Relaxed point defects in CoH6C2O6 (P21/c)

Each is one defect in a periodic cell, named by the atoms that it adds and removes. Nearby atoms may have rearranged, and its site needn't be the most stable one. Unless it was free, the lattice is the bulk crystal's, which may come from another functional.

One O vacancy (C16Co8H48O47), relaxed in r2SCAN+U:
119
Lattice="8.6674 -7.056 -0.0092 8.6674 7.056 -0.0092 -1.2075 21.1681 9.2458" pbc="T T T"
O 6.272 -4.619 0.035
Co 0.111 -0.002 0.031
O 6.273 2.435 0.043
Co 4.421 3.541 0.03
Co 13.107 3.523 0.027
O 11.28 4.626 0.006
H 14.945 -0.793 0.138
Co 8.755 -0.025 0.067
H 6.255 -0.786 0.171
H 15.091 0.742 0.48
H 6.411 0.751 0.506
C 10.22 -2.703 0.63
C 10.225 4.327 0.636
O 6.761 -0.145 0.717
O 6.784 6.905 0.689
O 9.224 -1.926 0.755
O 9.238 5.093 0.78
O 3.541 1.89 0.916
O 12.153 1.963 0.94
H 10.169 3.333 1.099
H 1.472 3.384 1.154
O 9.336 0.812 1.81
O 9.327 7.89 1.824
O 5.026 4.229 1.917
O 13.719 4.225 1.92
C 12.574 1.496 2.022
C 3.902 1.511 2.062
H 8.227 4.639 2.11
H 8.232 11.71 2.115
H 10.25 0.755 2.169
H 12.106 5.406 2.228
H 3.486 5.52 2.166
H 10.219 7.748 2.198
H 4.929 8.8 2.348
H 8.739 1.09 2.54
H 4.826 1.935 2.474
H 6.74 4.233 2.467
H 6.75 11.29 2.474
C 13.05 5.016 2.626
C 4.388 5.069 2.598
H 8.735 8.161 2.561
O 11.928 7.739 2.745
O 7.629 4.377 2.846
O 3.219 7.811 2.787
O 7.643 11.427 2.848
H 6.812 6.856 3.565
H 6.816 13.892 3.571
O 4.735 5.433 3.755
O 4.737 12.456 3.784
O 7.731 8.617 3.897
O 16.387 8.613 3.859
C 6.746 7.848 4.034
O 1.493 10.441 3.994
O 10.178 10.446 3.992
C 6.743 14.892 4.022
H 1.855 11.333 4.192
H 10.535 11.341 4.192
H 2.008 9.796 4.526
H 10.69 9.803 4.528
O 10.668 5.977 4.636
Co 3.847 7.073 4.646
O 5.683 15.185 4.648
O 5.688 8.14 4.661
Co -0.498 10.578 4.651
Co 8.186 10.58 4.651
H 14.329 11.362 4.744
O 10.686 13.027 4.657
Co 3.847 14.106 4.65
H 5.684 11.359 4.784
H 5.84 9.824 5.122
H 5.819 16.882 5.098
O 6.198 10.719 5.321
O 14.838 10.723 5.289
C 0.94 13.327 5.265
C 9.62 13.319 5.271
O 8.642 12.54 5.415
O -0.038 12.551 5.426
O 11.619 8.693 5.524
O 11.61 15.751 5.536
H 0.862 14.334 5.701
H 9.539 14.318 5.72
O 8.707 16.797 6.445
O 8.732 9.703 6.457
O 4.424 13.417 6.549
O 13.135 13.42 6.541
H 7.622 13.003 6.732
C 3.314 16.143 6.676
C 11.958 16.133 6.686
H 7.642 20.105 6.73
H 11.551 12.191 6.812
H 0.946 16.946 6.849
H 9.597 16.942 6.822
H 11.491 19.271 6.852
H 6.133 13.401 7.091
H 12.885 15.721 7.103
H 4.258 15.751 7.075
H 6.164 20.549 7.103
H -0.544 16.547 7.208
H 8.114 16.528 7.181
C 3.809 19.659 7.24
C 12.439 19.661 7.241
O 2.651 16.944 7.377
O 11.3 16.948 7.376
O 7.025 13.267 7.467
O 7.075 20.457 7.455
H 6.197 17.843 8.209
H 14.89 17.838 8.23
O 4.154 19.276 8.391
O 12.817 19.26 8.374
O 7.109 16.074 8.516
O 0.896 21.315 8.605
O 7.122 23.119 8.556
C 6.127 16.844 8.663
H 9.521 20.955 8.654
H 9.472 21.71 8.681
C 6.137 23.895 8.69
H 1.252 20.419 8.804
O 10.053 18.726 9.231
H 1.402 21.954 9.151
